Relaxed surfaces of Pr4N3 (R-3m)

Miller indices refer to the conventional cell with roughly a = 3.6 Å, c = 36.9 Å. A slab's termination, or an adsorbate's site, needn't be the most stable one. Unless it was free, the lattice is the bulk crystal's, which may come from another functional.

A (0001) slab (3 N and 4 Pr atoms), relaxed in PBEsol:
7
Lattice="3.6588 0 0 -1.8294 3.1686 0 0 0 24.2067" pbc="T T F"
Pr 0 0 7.822
N 1.829 1.056 8.969
Pr 0 2.112 10.679
N 0 0 12.103
Pr 1.829 1.056 13.528
N 0 2.112 15.237
Pr 0 0 16.384

A (0 1 -1 11) slab (15 N and 20 Pr atoms, net moment 2.1 μB), relaxed in PBEsol:
35
Lattice="3.6588 0 0 1.8294 16.9094 0 0 0 26.1055" pbc="T T F"
Pr 1.829 6.938 7.756
N 3.659 8.38 8.021
Pr 1.829 10.357 8.41
N 3.659 12.069 8.672
Pr 1.829 13.767 8.923
Pr 3.658 0.365 9.06
N 3.658 15.805 9.171
Pr 3.659 4.568 10
N 1.829 6.185 10.045
Pr 3.659 8.131 10.578
N 1.829 9.873 10.774
Pr 3.659 11.673 11.146
N 1.829 13.555 11.364
Pr 3.658 15.23 11.55
Pr 1.83 2.344 12.249
N 3.659 4.004 12.338
Pr 1.829 5.915 12.775
N 3.659 7.694 13.053
Pr 1.829 9.473 13.331
N 3.659 11.384 13.767
Pr 1.829 13.045 13.856
Pr 3.659 0.158 14.556
N 1.83 1.834 14.741
Pr 3.659 3.715 14.96
N 1.83 5.515 15.331
Pr 3.659 7.257 15.527
N 1.829 9.203 16.06
Pr 3.659 10.82 16.106
N 1.83 16.492 16.935
Pr 3.659 15.023 17.045
Pr 1.83 1.621 17.182
N 3.659 3.319 17.433
Pr 1.829 5.031 17.696
N 3.659 7.008 18.085
Pr 1.829 8.45 18.35

A (01-18) slab (12 N and 16 Pr atoms), relaxed in PBEsol:
28
Lattice="3.6588 0 0 0 14.9112 0 0 0 23.7141" pbc="T T F"
Pr 0 3.427 7.805
Pr 0 7.928 7.989
N 1.829 1.993 8.094
N 1.829 9.432 8.056
Pr 0 11.424 8.123
N 1.829 13.169 8.154
Pr 0 14.879 8.171
N 0 7.592 10.385
Pr 1.829 5.963 10.549
N 0 11.315 10.526
N 0 0.121 10.635
Pr 1.829 1.809 10.562
Pr 1.829 9.558 10.587
Pr 1.829 13.139 10.646
N 1.829 5.813 13.08
Pr 0 7.706 13.068
Pr 0 11.287 13.127
Pr 0 4.125 13.152
N 1.829 9.53 13.188
Pr 0 14.882 13.165
N 1.829 13.253 13.329
Pr 1.829 5.966 15.543
N 0 3.941 15.62
N 0 7.676 15.56
Pr 1.829 9.421 15.591
N 0 11.413 15.658
Pr 1.829 12.917 15.725
Pr 1.829 2.506 15.909

A (01-15) slab (12 N and 16 Pr atoms, net moment 1.1 μB), relaxed in PBEsol:
28
Lattice="3.6588 0 0 1.8294 13.373 0 0 0 26.7007" pbc="T T F"
Pr 3.659 3.703 7.75
N 1.83 2.388 8.288
Pr 3.659 0.449 8.813
N 3.659 12.144 9.153
Pr 1.83 10.426 9.467
N 3.659 8.509 9.845
Pr 1.829 6.987 10.055
Pr 1.83 2.771 10.769
N 3.659 1.123 11.179
Pr 3.659 12.633 11.582
N 1.829 10.836 11.85
Pr 3.659 9.132 12.279
N 1.829 7.164 12.511
Pr 3.658 5.644 13.04
Pr 3.659 1.473 13.661
N 3.659 13.325 14.19
Pr 1.83 11.358 14.422
N 3.659 9.653 14.85
Pr 1.829 7.856 15.118
N 3.658 5.993 15.522
Pr 1.829 4.346 15.932
Pr 1.83 0.13 16.645
N 1.829 11.981 16.855
Pr 3.659 10.064 17.233
N 1.829 8.345 17.547
Pr 3.658 6.667 17.888
N 1.829 4.729 18.412
Pr 3.658 3.413 18.95
